Relaxed point defects in RaBi2Te4 (Pnma)

Each is one defect in a periodic cell, named by the atoms that it adds and removes. Nearby atoms may have rearranged, and its site needn't be the most stable one. Unless it was free, the lattice is the bulk crystal's, which may come from another functional.

One Ra vacancy (Bi24Ra11Te48), relaxed in r2SCAN+rVV10:
83
Lattice="0 -13.668 0 -14.0003 -13.668 0 0 -13.668 -16.5333" pbc="T T T"
Te -5.234 -30.767 -16.036
Te -5.254 -26.214 -16.029
Te -5.244 -21.65 -16.03
Te -1.358 -26.203 -15.31
Te -1.338 -17.093 -15.27
Te -1.329 -21.639 -15.236
Bi -8.057 -30.773 -14.962
Bi -8.075 -21.649 -14.961
Bi -13.173 -37.613 -14.855
Bi -13.127 -32.995 -14.886
Bi -8.073 -26.214 -14.949
Bi -13.179 -28.464 -14.815
Te -11.2 -35.32 -13.993
Te -11.169 -30.736 -14.012
Te -11.193 -26.205 -14.002
Ra -3.771 -28.481 -13.653
Ra -3.776 -23.932 -13.662
Ra -3.772 -19.367 -13.662
Te -7.479 -28.489 -12.984
Te -7.475 -23.937 -12.983
Te -7.457 -19.378 -12.964
Te -0.488 -23.937 -11.851
Te -0.459 -19.257 -11.855
Te -0.476 -14.778 -11.841
Ra -10.71 -33.033 -11.21
Ra -10.753 -28.477 -11.185
Ra -10.745 -23.927 -11.187
Te -4.176 -26.209 -10.816
Te -4.184 -21.654 -10.838
Te -4.178 -17.092 -10.834
Bi -6.196 -23.95 -10.021
Bi -6.179 -19.379 -10.029
Bi -1.066 -17.151 -9.96
Bi -6.2 -14.808 -10.008
Bi -1.139 -21.635 -9.805
Bi -1.069 -12.455 -9.822
Te -8.344 -21.647 -9.564
Te -8.337 -17.096 -9.565
Te -8.343 -26.211 -9.535
Te -12.227 -30.798 -8.813
Te -12.222 -26.189 -8.807
Te -12.239 -21.626 -8.821
Te -1.844 -10.156 -7.85
Te -1.825 -19.359 -7.725
Te -5.707 -23.946 -7.025
Te -5.711 -19.397 -6.995
Te -5.672 -14.823 -7.04
Bi -13.011 -23.852 -6.805
Te -1.809 -13.875 -6.823
Bi -12.745 -28.6 -6.703
Bi -12.968 -19.398 -6.631
Bi -7.8 -17.11 -6.555
Bi -7.78 -26.147 -6.5
Bi -7.867 -21.691 -6.542
Te -9.905 -23.984 -5.71
Te -9.877 -19.378 -5.706
Te -9.847 -14.821 -5.678
Ra -3.269 -16.948 -5.369
Ra -3.314 -8.093 -5.345
Te -0.093 -12.643 -5.006
Te -13.561 -30.762 -4.711
Te -13.603 -21.672 -4.685
Te -6.603 -21.665 -3.59
Te -6.577 -17.092 -3.596
Te -6.642 -12.545 -3.558
Ra -10.313 -21.659 -2.901
Ra -10.314 -17.117 -2.885
Ra -10.233 -12.549 -2.831
Te -2.883 -5.694 -2.606
Te -2.923 -14.852 -2.477
Te -2.918 -10.258 -2.505
Bi -1.048 -12.573 -1.791
Bi -0.973 -8.028 -1.725
Bi -0.938 -3.377 -1.724
Bi -5.966 -19.38 -1.615
Bi -6.024 -14.813 -1.609
Bi -6.016 -10.276 -1.616
Te -12.761 -23.963 -1.359
Te -12.722 -19.385 -1.305
Te -12.744 -14.795 -1.323
Te -8.808 -19.382 -0.535
Te -8.849 -14.848 -0.501
Te -8.851 -10.243 -0.501
